Relaxed crystal structures

Hg2O (Cmcm), relaxed in PBEsol:
{"group": "Cmcm", "cell": {"a": 3.75, "b": 5.811, "c": 10.779}, "sites": [["Hg", "8f", 0, 0.1179, 0.1013], ["O", "4c", 0, 0.3463, 0.25]]}

Hg2O (C2/c), relaxed in r2SCAN+rVV10:
{"group": "C2/c", "cell": {"a": 3.511, "b": 6.193, "c": 10.52, "beta": 94.82}, "sites": [["Hg", "8f", 0.1777, 0.0668, 0.1053], ["O", "4e", 0, 0.736, 0.25]]}

Hg2O (P6122), relaxed in r2SCAN+rVV10:
{"group": "P6_122", "cell": {"a": 3.545, "c": 31.294}, "sites": [["Hg", "12c", 0.8042, 0.0264, 0.2018], ["O", "6b", 0.683, 0.366, 0.25]]}

Hg2O (C2/c), relaxed in r2SCAN+rVV10:
{"group": "C2/c", "cell": {"a": 9.273, "b": 8.091, "c": 6.716, "beta": 97.01}, "sites": [["Hg", "4c", 0.25, 0.25, 0], ["Hg", "4e", 0, 0.5201, 0.25], ["Hg", "8f", 0.1279, 0.1693, 0.4717], ["O", "8f", 0.1041, 0.103, 0.1022]]}

Hg2O (P3112), relaxed in r2SCAN+rVV10:
{"group": "P3_112", "cell": {"a": 3.523, "c": 16.118}, "sites": [["Hg", "6c", 0.4255, 0.3878, 0.0704], ["O", "3b", 0.3819, 0.7638, "1/6"]]}

Hg2O (C2/c), relaxed in r2SCAN+rVV10:
{"group": "C2/c", "cell": {"a": 6.203, "b": 3.466, "c": 10.5, "beta": 96.72}, "sites": [["Hg", "8f", 0.8306, 0.9114, 0.1062], ["O", "4e", 0, 0.2615, 0.25]]}

Hg2O (C2/c), relaxed in r2SCAN+rVV10:
{"group": "C2/c", "cell": {"a": 6.097, "b": 3.571, "c": 20.948, "beta": 93.58}, "sites": [["Hg", "8f", 0.0542, 0.1747, 0.0527], ["Hg", "8f", 0.3772, 0.4541, 0.1974], ["O", "8f", 0.1302, 0.5679, 0.1252]]}

Ag2HgO2 (P41212), relaxed in r2SCAN+rVV10:
{"group": "P4_12_12", "cell": {"a": 6.108, "c": 8.396}, "sites": [["Hg", "4a", 0.2068, 0.2068, 0], ["Ag", "8b", 0.5018, 0.2543, 0.3721], ["O", "8b", 0.2522, 0.1159, 0.2323]]}

Hg3O2 (P-1), relaxed in PBEsol:
{"group": "P-1", "cell": {"a": 3.652, "b": 3.52, "c": 8.1, "alpha": 92.87, "beta": 82.7, "gamma": 119.99}, "sites": [["Hg", "2i", 0.0824, 0.2296, 0.1338], ["Hg", "1h", 0.5, 0.5, 0.5], ["O", "2i", 0.3181, 0.7163, 0.3166]]}

Hg3O2 (P21/c), relaxed in r2SCAN+rVV10:
{"group": "P2_1/c", "cell": {"a": 3.444, "b": 5.915, "c": 9.2, "beta": 102.09}, "sites": [["Hg", "2a", 0, 0, 0], ["Hg", "4e", 0.2637, 0.0125, 0.3713], ["O", "4e", 0.1972, 0.5797, 0.3157]]}

Hg2O (C2221), relaxed in r2SCAN+rVV10:
{"group": "C222_1", "cell": {"a": 3.592, "b": 5.904, "c": 10.812}, "sites": [["Hg", "8c", 0.1085, 0.1084, 0.1039], ["O", "4b", 0, 0.3346, 0.25]]}

Hg5O3Br (P-1), relaxed in r2SCAN+rVV10:
{"group": "P-1", "cell": {"a": 3.723, "b": 3.622, "c": 30.493, "alpha": 90.21, "beta": 91.1, "gamma": 119.14}, "sites": [["Hg", "2i", 0.1349, 0.242, 0.0344], ["Hg", "2i", 0.6895, 0.5383, 0.1281], ["Hg", "2i", 0.2199, 0.8074, 0.2206], ["Hg", "2i", 0.788, 0.0798, 0.314], ["Hg", "2i", 0.0302, 0.8954, 0.3868], ["O", "2i", 0.43, 0.7363, 0.0813], ["O", "2i", 0.9551, 0.3387, 0.1744], ["O", "2i", 0.4754, 0.265, 0.2677], ["Br", "2i", 0.3336, 0.6324, 0.4478]]}

Hg2O (P-1), relaxed in r2SCAN+rVV10:
{"group": "P-1", "cell": {"a": 3.525, "b": 3.569, "c": 31.437, "alpha": 92.48, "beta": 87.3, "gamma": 120.13}, "sites": [["Hg", "2i", 0.0744, 0.2249, 0.0351], ["Hg", "2i", 0.6274, 0.82, 0.1315], ["Hg", "2i", 0.0521, 0.0618, 0.2016], ["Hg", "2i", 0.6061, 0.0971, 0.298], ["Hg", "2i", 0.7522, 0.8468, 0.3682], ["Hg", "2i", 0.2912, 0.8613, 0.4649], ["O", "2i", 0.1781, 0.6887, 0.0834], ["O", "2i", 0.4996, 0.4186, 0.2496], ["O", "2i", 0.8471, 0.5158, 0.4165]]}
